Relaxed point defects in CuAlHg2S4 (I-42m)

Each is one defect in a periodic cell, named by the atoms that it adds and removes. Nearby atoms may have rearranged, and its site needn't be the most stable one. Unless it was free, the lattice is the bulk crystal's, which may come from another functional.

Cu in place of one S atom (Al6Cu7Hg12S23, charge +3), loosely relaxed in r2SCAN:
48
Lattice="2.7687 -8.3061 -5.7119 2.7687 8.3061 -5.7119 8.3061 -2.7687 5.7119" pbc="T T T"
Hg 5.629 -2.537 -8.838
Hg 8.579 -0.404 -8.203
Hg 5.177 3.048 -8.189
S 4.371 -4.074 -6.901
S 6.822 -1.515 -6.868
S 4.146 1.222 -6.911
Al 6.098 -5.098 -5.997
Cu 2.821 2.734 -5.765
Cu 8.262 -2.911 -5.681
Al 5.548 -0.045 -5.666
Cu 8.293 2.743 -5.703
Al 5.546 5.546 -5.654
Cu 2.845 -2.713 -5.632
Al 11 -0.068 -5.586
S 12.28 -4.157 -4.514
S 9.603 -1.423 -4.481
S 6.934 1.317 -4.524
S 4.176 4.147 -4.524
S 4.191 -1.358 -4.418
S 7.019 -4.187 -4.248
Hg 8.231 5.383 -2.995
Hg 5.591 2.72 -2.937
Hg 10.904 -2.772 -2.829
Hg 5.525 -2.694 -2.787
Hg 8.27 -0.007 -2.81
Hg 2.802 0.051 -2.821
Hg 8.446 -5.707 -2.711
Hg 10.973 2.988 -2.688
S 9.605 -9.651 -1.183
S 4.212 1.402 -1.168
S 9.694 1.373 -1.211
S 6.937 4.12 -1.241
S 6.939 -6.976 -1.123
S 9.714 -4.195 -1.133
S 4.161 -4.107 -1.143
S 6.973 -1.426 -1.142
S 1.472 -1.316 -1.128
Cu 10.926 -7.971 -0.52
Cu 10.71 5.214 -0.339
Al 8.341 -2.805 0.005
Cu 5.594 -0.017 0.025
Al 8.282 2.716 -0.041
S 6.974 -4.201 1.174
S 9.766 -1.459 1.166
S 4.126 -1.325 1.222
S 6.928 1.394 1.199
S 9.693 -6.998 1.251
Hg 8.401 -0.046 2.624

Cu in place of one S atom (Al6Cu7Hg12S23, charge -1), loosely relaxed in r2SCAN:
48
Lattice="2.7687 -8.3061 -5.7119 2.7687 8.3061 -5.7119 8.3061 -2.7687 5.7119" pbc="T T T"
Hg 5.658 -2.475 -8.61
S 4.214 -3.97 -7.101
S 4.295 1.434 -6.907
S 6.941 -1.389 -6.74
Al 5.328 -5.485 -5.732
Al 5.515 -0.015 -5.665
Cu 2.811 2.789 -5.733
Cu 8.247 2.773 -5.67
Cu 8.308 -2.836 -5.618
Al 11.066 0.045 -5.617
Cu 3.016 -5.919 -5.483
S 6.836 -4.237 -4.49
S 12.349 -4.101 -4.526
S 4.132 -1.386 -4.481
S 4.148 4.241 -4.501
S 9.72 -1.374 -4.444
S 6.858 1.373 -4.435
Hg 5.374 -8.209 -2.988
Hg 3.606 -6.253 -2.992
Hg 2.84 0.043 -2.854
Hg 8.267 5.491 -2.92
Hg 8.197 -5.584 -2.781
Hg 5.48 -2.851 -2.824
Hg 8.284 0.001 -2.824
Hg 5.456 2.802 -2.832
Hg 11.11 -2.658 -2.706
S 9.679 -9.532 -1.243
S 4.074 -4.163 -1.199
S 9.652 -4.142 -1.194
S 1.424 -1.358 -1.192
S 6.912 -1.426 -1.186
S 9.664 1.437 -1.201
S 4.051 1.468 -1.152
S 6.923 4.176 -1.207
S 6.938 -6.952 -1.086
Cu 10.833 5.39 -0.258
Cu 11.05 -5.631 0.012
Al 2.779 -2.767 -0.007
Al 8.296 -2.778 0.005
Cu 5.492 0.016 -0.027
Al 8.281 2.793 -0.014
S 6.985 -4.167 1.245
S 4.101 -1.363 1.22
S 9.692 -1.413 1.174
S 6.878 1.459 1.168
S 9.817 -7.118 1.318
Hg 8.428 0.157 2.709
Hg 8.446 -5.607 2.847

Cu in place of one S atom (Al6Cu7Hg12S23, charge -3), loosely relaxed in r2SCAN:
48
Lattice="2.7687 -8.3061 -5.7119 2.7687 8.3061 -5.7119 8.3061 -2.7687 5.7119" pbc="T T T"
Hg 5.744 1.079 -9.149
Hg 5.656 -2.37 -8.438
S 4.357 -4.074 -6.981
S 7.11 -1.047 -6.842
S 4.212 1.453 -6.724
Cu 3.137 -5.914 -5.724
Cu 2.855 -2.869 -5.677
Cu 8.309 -2.607 -5.702
Cu 8.211 2.825 -5.661
Al 5.544 -5.637 -5.56
Al 5.568 0.026 -5.628
S 12.23 -4.233 -4.537
S 6.98 -4.065 -4.536
S 4.074 4.319 -4.489
S 4.228 -1.396 -4.435
S 9.781 -1.33 -4.404
S 6.888 1.409 -4.37
Hg 5.78 -7.287 -3.512
Hg 5.376 2.875 -2.9
Hg 8.176 5.541 -2.934
Hg 8.237 -5.482 -2.764
Hg 5.4 -3.081 -2.784
Hg 8.239 -0.055 -2.81
Hg 2.795 -0.044 -2.837
Hg 11.152 -2.667 -2.679
S 9.568 -9.581 -1.242
S 3.934 -4.305 -1.245
S 6.917 -1.522 -1.202
S 1.36 -1.369 -1.162
S 4.155 1.418 -1.227
S 9.619 1.423 -1.218
S 6.865 4.178 -1.212
S 9.711 -4.142 -1.113
S 6.986 -6.871 -0.985
Cu 10.822 5.429 -0.086
Al 2.782 -2.807 -0.037
Cu 5.495 -0.066 -0.034
Al 8.182 2.731 -0.048
Al 8.344 -8.203 0.137
Al 8.304 -2.794 0.051
Cu 11.032 0.07 0.063
S 4.052 -1.417 1.176
S 9.66 -1.412 1.246
S 6.857 1.376 1.198
S 9.92 -7.125 1.333
S 6.966 -4.147 1.289
Hg 8.483 -5.659 2.812
Hg 8.399 0.153 2.842

Cu in place of one S atom (Al6Cu7Hg12S23, charge -2, atomic moments summing to 0.6 μB), loosely relaxed in r2SCAN:
48
Lattice="2.7687 -8.3061 -5.7119 2.7687 8.3061 -5.7119 8.3061 -2.7687 5.7119" pbc="T T T"
Hg 5.643 1.269 -9.148
Hg 5.674 -2.436 -8.516
S 7.037 -1.105 -6.923
S 4.337 -4.225 -6.846
S 4.22 1.417 -6.789
Cu 3.147 -5.83 -5.701
Cu 13.59 -2.832 -5.727
Cu 8.327 -2.574 -5.744
Al 5.545 -0.009 -5.653
Cu 8.22 2.809 -5.7
Cu 2.852 -2.863 -5.631
Al 5.736 -5.588 -5.546
S 12.237 -4.227 -4.473
S 7.045 -4.005 -4.498
S 4.094 4.265 -4.489
S 4.232 -1.407 -4.425
S 9.75 -1.309 -4.438
S 6.892 1.374 -4.428
Hg 5.736 -7.263 -3.594
Hg 5.455 2.844 -2.903
Hg 8.201 5.525 -2.942
Hg 2.781 -0.067 -2.818
Hg 8.217 -0.039 -2.801
Hg 8.27 -5.479 -2.749
Hg 5.41 -3.057 -2.749
Hg 11.035 -2.655 -2.694
S 9.589 -9.585 -1.239
S 3.923 -4.282 -1.233
S 6.93 -1.518 -1.18
S 4.2 1.395 -1.232
S 9.62 1.418 -1.206
S 6.9 4.167 -1.204
S 6.931 -6.912 -1.09
S 9.724 -4.164 -1.092
S 1.348 -1.34 -1.11
Al 2.78 -2.787 -0.01
Cu 5.508 -0.09 0.005
Cu 11.052 0.051 0.029
Al 8.206 2.732 -0.022
Al 8.308 -8.2 0.084
Al 8.312 -2.807 0.057
S 4.033 -1.394 1.229
S 9.698 -1.432 1.23
S 6.862 1.383 1.212
S 9.812 -7.072 1.324
S 6.96 -4.168 1.266
Hg 8.393 0.105 2.784
Hg 8.45 -5.61 2.869

Cu in place of one Al atom (Al5Cu7Hg12S24, charge -2), relaxed in r2SCAN:
48
Lattice="2.7687 -8.3061 -5.7119 2.7687 8.3061 -5.7119 8.3061 -2.7687 5.7119" pbc="T T T"
Hg 5.651 -2.692 -8.545
Hg 8.204 -0.105 -8.544
Hg 5.451 2.697 -8.509
S 4.178 -4.178 -6.932
S 6.912 -1.382 -6.876
S 4.154 1.373 -6.872
Al 5.532 -5.532 -5.715
Cu 8.29 -2.789 -5.748
Cu 13.829 -2.76 -5.686
Cu 5.54 0.005 -5.701
Al 11.04 -0.006 -5.717
Al 5.541 5.505 -5.706
S 4.145 -1.388 -4.559
S 4.176 -6.881 -4.5
S 6.884 -4.171 -4.502
S 12.42 -4.179 -4.476
S 9.676 -1.362 -4.527
S 6.934 1.385 -4.549
S 4.174 4.164 -4.503
Hg 8.274 -5.508 -2.853
Hg 5.407 -2.696 -2.885
Hg 2.861 -0.119 -2.88
Hg 8.231 0.099 -2.891
Hg 5.623 2.683 -2.906
Hg 8.274 5.539 -2.852
Hg 11.125 -2.619 -2.835
S 9.66 -9.659 -1.211
S 6.936 -6.958 -1.233
S 4.144 -4.146 -1.192
S 9.673 -4.124 -1.228
S 1.401 -1.411 -1.173
S 6.959 -1.425 -1.226
S 4.118 1.42 -1.217
S 9.67 1.416 -1.19
S 6.95 4.113 -1.194
Cu 5.575 -5.535 0.036
Cu 11.062 -5.545 0.01
Al 8.328 -2.761 -0.014
Cu 5.548 0.006 -0.024
Cu 11.075 -0.005 -0.017
Al 8.318 2.774 0.016
S 9.655 -6.964 1.191
S 6.971 -4.105 1.219
S 4.14 -1.405 1.183
S 9.684 -1.422 1.217
S 6.941 1.411 1.208
Hg 8.348 -0.004 2.846
Hg 8.331 -5.552 2.86

Cu in place of one Al atom (Al5Cu7Hg12S24, charge -1, atomic moments summing to 0.9 μB), relaxed in r2SCAN:
48
Lattice="2.7687 -8.3061 -5.7119 2.7687 8.3061 -5.7119 8.3061 -2.7687 5.7119" pbc="T T T"
Hg 8.242 -0.073 -8.569
Hg 5.614 -2.711 -8.547
Hg 5.466 2.715 -8.528
S 4.176 -4.173 -6.928
S 6.911 -1.36 -6.911
S 4.168 1.347 -6.895
Al 5.532 -5.53 -5.712
Cu 8.285 -2.766 -5.745
Cu 13.829 -2.752 -5.689
Cu 5.549 -0.006 -5.68
Al 11.047 -0.005 -5.725
Cu 2.783 2.745 -5.731
Al 5.537 5.508 -5.707
S 4.173 -6.882 -4.499
S 6.879 -4.16 -4.5
S 12.428 -4.178 -4.483
S 4.131 -1.388 -4.539
S 9.678 -1.356 -4.521
S 6.951 1.386 -4.531
S 4.172 4.153 -4.494
Hg 8.286 -5.51 -2.858
Hg 5.417 -2.703 -2.871
Hg 2.837 -0.105 -2.857
Hg 8.234 0.079 -2.867
Hg 5.611 2.677 -2.892
Hg 11.105 -2.658 -2.849
S 9.665 -9.661 -1.214
S 6.938 -6.954 -1.236
S 4.134 -4.151 -1.192
S 9.673 -4.126 -1.226
S 1.394 -1.414 -1.169
S 6.952 -1.425 -1.218
S 4.118 1.416 -1.211
S 9.682 1.412 -1.194
S 6.942 4.125 -1.203
Cu 5.574 -5.539 0.024
Cu 11.064 -5.542 0.014
Al 8.326 -2.764 -0.011
Cu 5.544 0.002 -0.02
Al 8.313 2.771 0.019
S 9.657 -6.967 1.194
S 6.965 -4.11 1.214
S 4.136 -1.408 1.186
S 9.687 -1.421 1.222
S 6.936 1.407 1.203
Hg 8.338 -5.537 2.849
Hg 8.336 0.01 2.848
Hg 5.525 -2.759 2.852

Hg in place of one S atom (Al6Cu6Hg13S23, charge -2), loosely relaxed in r2SCAN:
48
Lattice="2.7687 -8.3061 -5.7119 2.7687 8.3061 -5.7119 8.3061 -2.7687 5.7119" pbc="T T T"
Hg 5.756 -2.404 -8.497
Hg 5.985 1.581 -8.36
S 4.406 -4.014 -6.946
S 7.021 -1.088 -6.862
S 4.016 1.347 -6.562
Al 5.847 -5.442 -5.725
Cu 8.376 -2.538 -5.749
Cu 8.237 2.806 -5.716
Cu 2.841 -2.83 -5.646
Al 5.488 -0.063 -5.57
Hg 3.586 -6.742 -5.415
S 7.113 -3.953 -4.503
S 6.907 1.352 -4.462
S 4.053 4.302 -4.505
S 12.245 -4.237 -4.436
S 9.776 -1.289 -4.423
S 4.189 -1.442 -4.337
Hg 5.912 -7.054 -3.598
Hg 7.982 5.611 -3.08
Hg 5.532 2.894 -3.011
Hg 8.394 -5.488 -2.754
Hg 5.464 -3.074 -2.761
Hg 2.74 0.015 -2.819
Hg 8.215 -0.042 -2.788
Hg 11.113 -2.612 -2.72
S 9.413 -9.685 -1.392
S 1.25 -1.455 -1.322
S 4.274 1.454 -1.339
S 3.94 -4.227 -1.202
S 6.906 -1.496 -1.182
S 9.6 1.46 -1.234
S 6.89 4.166 -1.216
S 6.993 -6.883 -1.065
S 9.716 -4.105 -1.075
Cu 10.464 5.094 -0.44
Al 2.676 -2.752 -0.083
Al 8.347 -8.24 0.046
Cu 5.506 -0.024 -0.024
Al 8.184 2.734 -0.003
Al 8.272 -2.786 0.078
Cu 10.898 0.115 0.111
S 3.898 -1.293 1.098
S 6.904 1.346 1.243
S 9.891 -7.146 1.257
S 6.885 -4.126 1.27
S 9.577 -1.38 1.31
Hg 8.388 -5.745 2.624
Hg 8.385 0.107 3.042

Hg in place of one S atom (Al6Cu6Hg13S23, charge -4), relaxed in r2SCAN:
48
Lattice="2.7687 -8.3061 -5.7119 2.7687 8.3061 -5.7119 8.3061 -2.7687 5.7119" pbc="T T T"
Hg 5.635 0.897 -9.095
Hg 6.094 -2.46 -8.488
S 7.099 -0.991 -6.769
S 4.112 1.425 -6.67
S 4.789 -3.732 -6.645
Hg 3.729 -6.668 -6.118
Al 5.962 -5.345 -5.654
Cu 8.432 -2.524 -5.665
Al 5.487 0.036 -5.561
Cu 2.916 -2.808 -5.546
S 4.093 4.239 -4.541
S 6.93 1.404 -4.423
S 12.125 -4.554 -4.264
S 7.307 -4.01 -4.343
S 9.799 -1.275 -4.295
S 4.197 -1.278 -4.234
Hg 5.685 -6.892 -3.486
Hg 5.444 -3.13 -2.862
Hg 2.49 0.182 -2.937
Hg 5.591 2.89 -2.89
Hg 8.563 -5.742 -2.76
Hg 8.202 -0.029 -2.737
Hg 11.053 -2.771 -2.639
Hg 10.711 -7.437 -2.227
S 4.144 1.466 -1.396
S 3.944 -4.308 -1.284
S 6.88 -1.58 -1.259
S 1.265 -1.513 -1.294
S 9.633 1.5 -1.277
S 6.92 4.313 -1.316
S 9.369 -10.011 -1.059
S 7.014 -6.957 -1.022
S 9.707 -4.117 -0.94
Cu 5.35 -0.163 -0.26
Al 2.733 -2.822 -0.131
Al 8.092 2.745 -0.13
Cu 5.492 -5.499 -0.025
Cu 10.628 4.921 0.003
Al 8.4 -8.315 0.088
Al 8.284 -2.723 0.105
Cu 10.872 0.039 0.099
S 6.698 1.341 0.757
S 3.844 -1.282 1.067
S 9.949 -7.189 1.3
S 6.887 -4.094 1.271
S 9.355 -1.189 1.338
Hg 8.393 -5.758 2.59
Hg 5.386 -2.419 2.595

Hg in place of one S atom (Al6Cu6Hg13S23, charge -1, atomic moments summing to 0.5 μB), relaxed in r2SCAN:
48
Lattice="2.7687 -8.3061 -5.7119 2.7687 8.3061 -5.7119 8.3061 -2.7687 5.7119" pbc="T T T"
Hg 5.64 -2.492 -8.655
Hg 6.118 2.243 -8.185
S 4.248 -3.957 -7.058
S 6.891 -1.375 -6.791
S 4.092 1.354 -6.779
Al 5.697 -5.299 -5.915
Cu 2.752 -2.823 -5.675
Cu 8.391 -2.747 -5.708
Al 5.455 -0.055 -5.638
Hg 3.939 -6.928 -5.181
S 4.106 4.268 -4.551
S 12.215 -4.208 -4.475
S 6.998 -4.103 -4.48
S 9.733 -1.317 -4.476
S 6.909 1.332 -4.549
S 4.091 -1.381 -4.418
Hg 5.632 2.897 -3.026
Hg 5.495 -2.831 -2.863
Hg 5.269 -7.951 -2.772
Hg 8.296 -5.614 -2.827
Hg 8.258 0.009 -2.815
Hg 2.722 0.105 -2.799
Hg 10.991 -2.686 -2.748
S 4.244 1.539 -1.351
S 9.569 -9.703 -1.342
S 1.256 -1.425 -1.331
S 9.643 1.465 -1.258
S 6.946 4.184 -1.274
S 6.9 -1.42 -1.181
S 7.043 -6.915 -1.06
S 9.629 -4.146 -1.138
S 4.128 -3.975 -1.064
Cu 10.613 5.174 -0.303
Al 8.205 2.737 -0.058
Al 8.26 -2.772 0.043
Al 2.657 -2.632 -0.019
Cu 5.462 0.034 -0.043
Cu 10.982 0.071 0.005
Al 8.411 -8.321 0.052
Cu 5.554 -5.487 0.051
S 9.616 -1.366 1.217
S 3.855 -1.115 1.193
S 6.887 1.368 1.183
S 9.981 -7.25 1.273
S 6.939 -4.11 1.308
Hg 8.496 -5.757 2.617
Hg 5.351 -2.579 2.627
Hg 8.349 0.079 2.92

Hg in place of one S atom (Al6Cu6Hg13S23, charge -3, atomic moments summing to 0.7 μB), relaxed in r2SCAN:
48
Lattice="2.7687 -8.3061 -5.7119 2.7687 8.3061 -5.7119 8.3061 -2.7687 5.7119" pbc="T T T"
Hg 5.627 1 -9.077
Hg 6.029 -2.387 -8.518
S 4.663 -3.776 -6.773
S 7.097 -0.982 -6.81
S 4.128 1.443 -6.659
Hg 3.759 -6.711 -6.07
Al 5.924 -5.319 -5.683
Cu 8.395 -2.516 -5.698
Cu 2.891 -2.845 -5.597
Al 5.502 0.031 -5.574
Al 11.136 0.009 -5.614
S 4.07 4.257 -4.524
S 7.218 -3.955 -4.379
S 6.945 1.392 -4.431
S 12.136 -4.457 -4.288
S 4.199 -1.309 -4.285
S 9.771 -1.281 -4.327
Hg 5.696 -6.91 -3.52
Hg 5.573 2.899 -2.959
Hg 5.407 -3.077 -2.804
Hg 2.614 0.119 -2.839
Hg 8.492 -5.618 -2.707
Hg 8.18 -0.045 -2.735
Hg 11.059 -2.677 -2.633
Hg 10.925 -7.732 -2.548
S 3.933 -4.307 -1.26
S 1.249 -1.509 -1.275
S 4.239 1.484 -1.33
S 6.897 4.246 -1.257
S 9.378 -9.867 -1.183
S 6.889 -1.554 -1.188
S 9.602 1.469 -1.237
S 7.026 -6.935 -1.048
S 9.727 -4.132 -0.991
Al 2.725 -2.815 -0.108
Cu 5.403 -0.118 -0.118
Al 8.12 2.738 -0.069
Cu 10.545 5.018 -0.076
Cu 5.495 -5.505 -0.033
Al 8.286 -2.772 0.119
Cu 10.883 0.036 0.107
S 6.735 1.356 1.004
S 3.842 -1.294 1.109
S 9.938 -7.183 1.278
S 6.897 -4.138 1.285
S 9.471 -1.3 1.339
Hg 8.42 -5.779 2.638
Hg 5.314 -2.577 2.607

Hg in place of one Al atom (Al5Cu6Hg13S24, charge -1), loosely relaxed in r2SCAN:
48
Lattice="2.7687 -8.3061 -5.7119 2.7687 8.3061 -5.7119 8.3061 -2.7687 5.7119" pbc="T T T"
Hg 5.552 -2.764 -8.601
Hg 8.281 -0.043 -8.613
Hg 5.525 2.77 -8.574
S 7.056 -1.539 -7.051
S 3.99 1.534 -7.046
S 4.161 -4.179 -6.932
Al 5.531 -5.52 -5.717
Cu 8.331 -2.853 -5.731
Cu 13.828 -2.757 -5.691
Hg 5.534 0.013 -5.689
Al 11.017 -0.019 -5.729
Al 5.547 5.498 -5.703
S 4.173 -6.881 -4.518
S 6.89 -4.173 -4.499
S 12.424 -4.172 -4.488
S 9.639 -1.367 -4.547
S 4.187 4.141 -4.506
S 3.98 -1.554 -4.391
S 7.1 1.552 -4.39
Hg 8.29 -5.527 -2.858
Hg 11.053 -2.711 -2.898
Hg 8.285 5.543 -2.86
Hg 5.507 -2.752 -2.825
Hg 2.779 -0.05 -2.813
Hg 8.309 0.032 -2.836
Hg 5.561 2.752 -2.839
S 9.652 -9.668 -1.2
S 6.926 -6.949 -1.244
S 4.145 -4.167 -1.185
S 9.675 -4.128 -1.229
S 6.975 -1.414 -1.208
S 4.121 1.419 -1.201
S 9.67 1.448 -1.184
S 6.985 4.118 -1.194
S 1.387 -1.429 -1.145
Cu 10.99 -5.608 -0.018
Cu 5.656 -5.465 0.012
Al 8.358 -2.748 -0.002
Cu 5.555 0.009 -0.021
Cu 11.021 0.057 0.013
Al 8.312 2.77 0.022
S 9.603 -6.976 1.186
S 7.01 -4.075 1.227
S 4.166 -1.422 1.16
S 9.699 -1.395 1.23
S 6.939 1.406 1.208
Hg 8.333 -5.543 2.866
Hg 8.304 -0.014 2.855

Al in place of one S atom (Al7Cu6Hg12S23, charge +1), loosely relaxed in r2SCAN:
48
Lattice="2.7687 -8.3061 -5.7119 2.7687 8.3061 -5.7119 8.3061 -2.7687 5.7119" pbc="T T T"
Hg 5.72 -2.38 -8.655
Hg 6.276 1.973 -8.342
S 4.226 -3.937 -7.143
S 6.964 -1.334 -6.794
S 4.198 1.381 -6.818
Al 5.5 -5.375 -5.857
Cu 8.301 -2.795 -5.653
Cu 8.243 2.67 -5.727
Cu 2.772 2.804 -5.696
Al 5.537 5.521 -5.7
Al 5.488 -0.069 -5.639
Al 11.048 0.029 -5.626
Al 3.042 -5.736 -5.35
S 6.888 -4.205 -4.496
S 12.31 -4.138 -4.496
S 4.129 -1.459 -4.471
S 9.707 -1.377 -4.461
S 4.126 4.242 -4.488
S 6.844 1.342 -4.445
Hg 5.351 -8.158 -3.145
Hg 8.156 5.37 -3.032
Hg 2.898 0.061 -2.911
Hg 5.499 2.821 -2.866
Hg 8.222 -5.588 -2.776
Hg 5.506 -2.859 -2.817
Hg 8.257 -0.02 -2.842
Hg 11.052 -2.647 -2.721
Hg 11.005 2.978 -2.666
S 6.927 -7.023 -1.168
S 4.107 -4.151 -1.161
S 9.665 -4.172 -1.193
S 6.921 -1.445 -1.187
S 1.499 -1.301 -1.167
S 9.658 1.406 -1.209
S 4.103 1.454 -1.184
S 6.938 4.196 -1.207
S 9.833 -9.499 -1.139
Cu 10.792 5.262 -0.268
Cu 11.038 -5.682 0.006
Al 8.307 -2.801 -0.016
Cu 5.525 -0.004 -0.03
Al 8.271 2.764 -0.018
S 6.975 -4.227 1.189
S 9.69 -1.449 1.176
S 4.102 -1.332 1.215
S 6.857 1.448 1.16
S 9.792 -7.123 1.357
Hg 8.493 0.216 2.6

Al in place of one S atom (Al7Cu6Hg12S23, charge +3), loosely relaxed in r2SCAN:
48
Lattice="2.7687 -8.3061 -5.7119 2.7687 8.3061 -5.7119 8.3061 -2.7687 5.7119" pbc="T T T"
Hg 5.651 -2.395 -8.845
Hg 8.426 -0.276 -8.384
S 6.813 -1.48 -6.858
S 4.366 1.44 -6.944
S 4.174 -4.319 -6.783
Al 6.016 -5.212 -5.884
Cu 2.871 2.771 -5.763
Cu 8.219 2.752 -5.75
Cu 8.304 -2.809 -5.692
Al 5.49 -0.021 -5.658
Al 10.939 0.103 -5.678
Al 5.502 5.476 -5.725
Al 2.826 -5.507 -5.392
S 12.189 -4.137 -4.455
S 9.654 -1.339 -4.535
S 6.904 1.332 -4.5
S 4.135 4.185 -4.458
S 4.18 -1.399 -4.439
S 6.995 -4.077 -4.313
Hg 3.434 -6.245 -3.082
Hg 8.074 5.211 -3.148
Hg 2.769 -0.015 -2.86
Hg 5.541 2.71 -2.888
Hg 8.242 -0.012 -2.83
Hg 8.448 -5.518 -2.743
Hg 5.408 -2.754 -2.673
Hg 11.044 -2.43 -2.745
Hg 10.912 3.031 -2.609
S 6.864 -6.903 -1.27
S 4.024 -4.205 -1.22
S 9.767 -4.063 -1.214
S 6.962 -1.419 -1.154
S 4.169 1.369 -1.153
S 9.674 1.365 -1.194
S 6.937 4.144 -1.227
S 9.798 -9.491 -1.081
S 1.443 -1.287 -1.102
Cu 10.69 5.211 -0.235
Al 8.356 -2.774 -0.013
Cu 5.577 -0.042 0.035
Al 8.272 2.71 -0.027
Cu 11.017 -5.455 0.106
S 7.009 -4.228 1.141
S 9.788 -1.43 1.147
S 9.586 -6.916 1.25
S 4.088 -1.371 1.18
S 6.877 1.418 1.208
Hg 8.332 -0.052 2.576

Al in place of one S atom (Al7Cu6Hg12S23, charge -1), relaxed in r2SCAN:
48
Lattice="2.7687 -8.3061 -5.7119 2.7687 8.3061 -5.7119 8.3061 -2.7687 5.7119" pbc="T T T"
Hg 5.816 0.862 -8.896
Hg 5.808 -2.428 -8.577
S 4.364 -3.951 -7.077
S 7.022 -1.059 -6.896
S 4.192 1.4 -6.748
Al 5.541 -5.477 -5.662
Cu 2.849 -2.848 -5.719
Cu 8.321 -2.573 -5.742
Cu 8.213 2.753 -5.729
Al 5.502 -0.022 -5.597
Al 3.03 -5.908 -5.246
S 6.974 -4.004 -4.57
S 9.766 -1.307 -4.458
S 4.112 4.252 -4.517
S 12.204 -4.272 -4.441
S 4.194 -1.438 -4.404
S 6.877 1.372 -4.407
Hg 5.847 -7.239 -3.663
Hg 8.19 5.414 -2.985
Hg 2.812 -0.008 -2.86
Hg 5.446 2.834 -2.888
Hg 8.232 -5.445 -2.805
Hg 8.208 -0.072 -2.821
Hg 5.425 -3.083 -2.747
Hg 11.025 -2.623 -2.691
Hg 11.094 2.875 -2.705
S 3.931 -4.335 -1.262
S 9.758 -9.52 -1.183
S 6.903 -1.512 -1.192
S 9.623 1.39 -1.216
S 4.125 1.454 -1.224
S 6.912 4.189 -1.208
S 6.979 -6.907 -1.089
S 9.692 -4.147 -1.137
S 1.425 -1.316 -1.087
Al 2.832 -2.828 -0.021
Al 8.305 -2.792 0.033
Cu 5.456 -0.068 -0.028
Al 8.195 2.716 -0.032
Cu 10.794 5.353 0.011
Al 8.322 -8.196 0.073
Cu 11.022 0.035 0.054
S 6.984 -4.226 1.226
S 4.092 -1.441 1.22
S 9.642 -1.423 1.249
S 6.82 1.377 1.171
S 9.869 -7.081 1.308
Hg 8.478 0.31 2.736

Al in place of one S atom (Al7Cu6Hg12S23, charge -3), loosely relaxed in r2SCAN:
48
Lattice="2.7687 -8.3061 -5.7119 2.7687 8.3061 -5.7119 8.3061 -2.7687 5.7119" pbc="T T T"
Hg 6.048 -2.33 -8.62
Hg 5.584 2.661 -8.392
S 4.456 -3.807 -7.291
S 7.051 -1.13 -6.7
S 4.116 1.357 -6.544
Cu 3.014 -2.443 -5.989
Al 5.471 -5.294 -5.882
Cu 8.347 -2.688 -5.602
Cu 8.503 2.596 -5.644
Al 5.539 -0.037 -5.495
Al 3.143 -6.002 -5.113
S 6.899 -4.132 -4.503
S 9.788 -1.242 -4.462
S 4.231 4.234 -4.468
S 12.306 -4.197 -4.393
S 4.133 -1.378 -4.331
S 6.934 1.358 -4.341
Hg 4.492 -8.072 -3.935
Hg 11.773 1.816 -2.928
Hg 5.468 -2.922 -2.769
Hg 11.301 -2.487 -2.805
Hg 5.519 2.781 -2.772
Hg 2.567 0.015 -2.741
Hg 8.402 0.09 -2.654
Hg 8.115 -5.529 -2.596
S 6.662 -7.181 -1.462
S 9.632 -9.953 -1.354
S 9.653 -3.934 -1.318
S 1.408 -1.522 -1.156
S 4.063 1.445 -1.163
S 6.915 4.193 -1.155
S 6.897 -1.423 -1.136
S 4.255 -4.171 -0.955
S 9.586 1.508 -0.988
Al 8.187 -8.39 -0.34
Cu 10.904 5.286 -0.117
S 9.977 -7.112 -0.011
Al 8.264 -2.798 0.07
Al 2.884 -2.714 0.079
Cu 5.441 -0.042 0.074
Al 8.144 2.769 0.128
Cu 10.968 0.093 0.191
S 7.239 -4.405 1.276
S 9.547 -1.384 1.329
S 6.744 1.45 1.307
S 4.077 -1.35 1.409
Hg 5.571 -3.082 2.538
Hg 8.233 0.228 2.982

Al in place of one S atom (Al7Cu6Hg12S23, charge +2, atomic moments summing to 0.6 μB), relaxed in r2SCAN:
48
Lattice="2.7687 -8.3061 -5.7119 2.7687 8.3061 -5.7119 8.3061 -2.7687 5.7119" pbc="T T T"
Hg 5.69 -2.415 -8.78
Hg 8.22 -0.1 -8.548
S 4.413 1.456 -7.007
S 4.157 -4.144 -6.935
S 6.857 -1.496 -6.796
Cu 2.894 2.74 -5.809
Al 5.674 -5.331 -5.698
Cu 8.337 -2.824 -5.655
Al 5.501 -0.019 -5.691
Cu 8.22 2.724 -5.744
Al 5.532 5.466 -5.728
Al 10.989 0.062 -5.623
Al 2.886 -5.411 -5.495
S 12.239 -4.156 -4.465
S 9.684 -1.37 -4.485
S 6.87 1.345 -4.473
S 4.136 4.177 -4.487
S 6.951 -4.123 -4.361
S 4.173 -1.38 -4.449
Hg 3.705 -6.302 -3.165
Hg 8.06 5.231 -3.12
Hg 2.84 0.019 -2.838
Hg 8.232 -0.019 -2.842
Hg 5.475 2.723 -2.845
Hg 8.321 -5.555 -2.711
Hg 5.446 -2.788 -2.712
Hg 11.085 -2.497 -2.708
Hg 10.926 3.037 -2.619
S 6.9 -6.973 -1.187
S 4.045 -4.216 -1.237
S 9.718 -4.085 -1.216
S 9.674 1.367 -1.204
S 6.935 4.132 -1.211
S 9.842 -9.479 -1.079
S 6.936 -1.405 -1.146
S 1.467 -1.306 -1.117
S 4.078 1.429 -1.089
Cu 10.73 5.223 -0.238
Al 8.34 -2.763 -0.013
Cu 5.52 -0.018 0.031
Al 8.28 2.711 -0.021
Cu 11.007 -5.476 0.097
S 9.802 -1.441 1.136
S 7.001 -4.215 1.153
S 4.085 -1.388 1.2
S 6.845 1.447 1.201
S 9.651 -6.975 1.332
Hg 8.39 0.03 2.519
